Relaxed structures: Fm-3m BaSe(100) on Pm-3m CsPbF3(100)

1 cell of BaSe(100) on 1 of CsPbF3(100), with [01-1] along [010]; the film is strained by +2.7% and +2.7% in the plane and −0.7% along its normal. The learned potential PET-MAD placed the film on the substrate, for up to three pairs of terminations. DFT then relaxed up to 6 Å on each side of the interface, with the rest of the substrate held and the rest of the film rigid, and the same atoms of each slab alone.

The interface (6 Ba, 4 Cs, 12 F, 4 Pb and 6 Se atoms), relaxed in r2SCAN+rVV10:
32
Lattice="4.8015 0 0 0 4.8015 0 0 0 50.4" pbc="T T F"
Pb 2.391 2.399 7.282
F 2.389 0.003 7.692
F 4.801 2.4 7.692
F 2.397 2.399 9.49
Cs 4.796 4.801 9.63
F 2.401 0 11.981
F 0 2.401 11.981
Pb 2.401 2.401 11.981
Cs 0 0 14.381
F 2.401 2.401 14.381
F 2.401 0 16.782
F 0 2.401 16.782
Pb 2.401 2.401 16.782
Cs 0 0 19.183
F 2.401 2.401 19.183
F 0.161 2.375 21.238
F 2.347 0.043 21.287
Pb 2.45 2.406 21.54
Cs 0.035 4.789 23.432
F 1.966 2.275 24.01
Ba 2.131 2.291 26.702
Se 4.512 4.684 26.771
Se 2.142 2.284 29.994
Ba 4.544 4.686 30.022
Ba 2.148 2.283 33.292
Se 4.548 4.684 33.292
Se 2.148 2.283 36.572
Ba 4.548 4.684 36.572
Ba 2.152 2.289 39.867
Se 4.546 4.689 39.86
Se 2.147 2.287 43.087
Ba 4.55 4.686 43.059

The strained slab of Fm-3m BaSe(100) alone (6 Ba and 6 Se atoms), relaxed in r2SCAN+rVV10:
12
Lattice="4.8015 0 0 0 4.8015 0 0 0 30.24" pbc="T T F"
Ba 2.187 2.277 6.991
Se 4.584 4.684 6.963
Se 2.183 2.282 10.195
Ba 4.586 4.682 10.188
Ba 2.184 2.277 13.482
Se 4.585 4.678 13.482
Se 2.184 2.277 16.763
Ba 4.585 4.678 16.763
Ba 2.189 2.282 20.058
Se 4.583 4.682 20.051
Ba 4.586 4.68 23.25
Se 2.183 2.281 23.277

The interface (6 Ba, 4 Cs, 12 F, 4 Pb and 6 Se atoms), relaxed in r2SCAN+rVV10:
32
Lattice="4.8015 0 0 0 4.8015 0 0 0 50.4" pbc="T T F"
F 2.376 2.401 7.272
Cs 0.022 0.003 7.436
F 2.346 0.023 9.463
F 0.057 2.371 9.458
Pb 2.434 2.416 9.571
Cs 0 0 12.112
F 2.401 2.401 12.112
F 2.401 0 14.513
F 0 2.401 14.513
Pb 2.401 2.401 14.513
Cs 0 0 16.914
F 2.401 2.401 16.914
F 2.401 0 19.314
F 0 2.401 19.314
Pb 2.401 2.401 19.314
Cs 0.103 4.774 21.57
F 2.034 2.549 21.69
Pb 2.904 2.037 24.138
F 0.583 1.523 24.446
F 3.321 4.434 24.456
Ba 0.309 4.647 26.558
Se 2.742 2.217 26.919
Se 0.314 4.636 29.992
Ba 2.716 2.232 30.078
Se 2.714 2.233 33.317
Ba 0.313 4.633 33.317
Ba 2.714 2.233 36.597
Se 0.313 4.633 36.597
Se 2.712 2.237 39.885
Ba 0.318 4.639 39.892
Ba 2.715 2.235 43.084
Se 0.312 4.637 43.111
